Relaxed surfaces of RbAl5Ga2N6O2 (I-4m2)

Miller indices refer to the conventional cell with roughly a = 3.1 Å, c = 38.2 Å. A slab's termination, or an adsorbate's site, needn't be the most stable one. Unless it was free, the lattice is the bulk crystal's, which may come from another functional.

A (001) slab (10 Al, 4 Ga, 12 N, 4 O and 2 Rb atoms), relaxed in r2SCAN+rVV10:
32
Lattice="4.3898 0 0 0 4.3898 0 0 0 34.9788" pbc="T T F"
Rb 1.097 1.097 8.227
O 3.292 1.097 9.925
O 1.097 3.292 9.925
Al 2.217 2.217 10.869
Al 4.367 4.367 10.869
N 1.097 1.097 11.93
N 3.292 3.292 11.963
Al 2.189 0.006 13.022
Al 0.006 2.189 13.022
N 3.292 1.097 14.097
N 1.097 3.292 14.097
Ga 2.196 2.196 15.256
Ga 4.389 4.389 15.256
N 1.097 1.097 16.42
N 3.292 3.292 16.422
Al 2.194 0 17.489
Al 0.001 2.195 17.489
N 3.292 1.097 18.557
N 1.097 3.292 18.558
Ga 4.389 0.001 19.722
Ga 2.196 2.194 19.722
N 1.097 1.097 20.882
N 3.292 3.292 20.882
Al 0.006 2.2 21.957
Al 2.189 4.384 21.957
N 3.292 1.097 23.016
N 1.097 3.292 23.049
Al 4.367 0.022 24.11
Al 2.217 2.172 24.11
O 1.097 1.097 25.054
O 3.292 3.292 25.054
Rb 1.097 3.292 26.752

A (001) slab (20 Al, 8 Ga, 24 N, 8 O and 4 Rb atoms), relaxed in r2SCAN+rVV10 with the first 34 atoms held:
64
Lattice="4.3898 0 0 0 4.3898 0 0 0 54.0577" pbc="T T F"
Al 2.195 0 17.489
Al 0 2.195 17.489
N 3.292 1.097 18.557
N 1.097 3.292 18.557
Ga 0 0 19.719
Ga 2.195 2.195 19.719
N 1.097 1.097 20.881
N 3.292 3.292 20.881
Al 2.195 0 21.952
Al 0 2.195 21.952
N 3.292 1.097 23.032
N 1.097 3.292 23.032
Al 0 0 24.103
Al 2.195 2.195 24.103
O 1.097 1.097 25.059
O 3.292 3.292 25.059
Rb 3.292 1.097 27.029
Rb 1.097 3.292 27.029
O 1.097 1.097 28.999
O 3.292 3.292 28.999
Al 2.195 0 29.955
Al 0 2.195 29.955
N 3.292 1.097 31.026
N 1.097 3.292 31.026
Al 0 0 32.106
Al 2.195 2.195 32.106
N 1.097 1.097 33.176
N 3.292 3.292 33.176
Ga 2.195 0 34.338
Ga 0 2.195 34.338
N 3.292 1.097 35.5
N 1.097 3.292 35.5
Al 0 0 36.568
Al 2.195 2.195 36.568
Rb 1.097 1.097 8.227
O 3.292 1.097 9.927
O 1.097 3.292 9.927
Al 2.217 2.217 10.871
Al 4.367 4.367 10.871
N 1.097 1.097 11.932
N 3.292 3.292 11.965
Al 2.189 0.006 13.024
Al 0.006 2.189 13.024
N 3.292 1.097 14.099
N 1.097 3.292 14.099
Ga 2.196 2.196 15.258
Ga 4.389 4.389 15.258
N 1.097 1.097 16.422
N 3.292 3.292 16.424
N 1.097 1.097 37.634
N 3.292 3.292 37.635
Ga 2.194 0.001 38.8
Ga 0.001 2.194 38.8
N 3.292 1.097 39.959
N 1.097 3.292 39.959
Al 2.2 2.2 41.034
Al 4.384 4.384 41.034
N 1.097 1.097 42.093
N 3.292 3.292 42.126
Al 2.172 0.023 43.187
Al 0.023 2.172 43.187
O 3.292 1.097 44.13
O 1.097 3.292 44.131
Rb 3.292 3.292 45.831
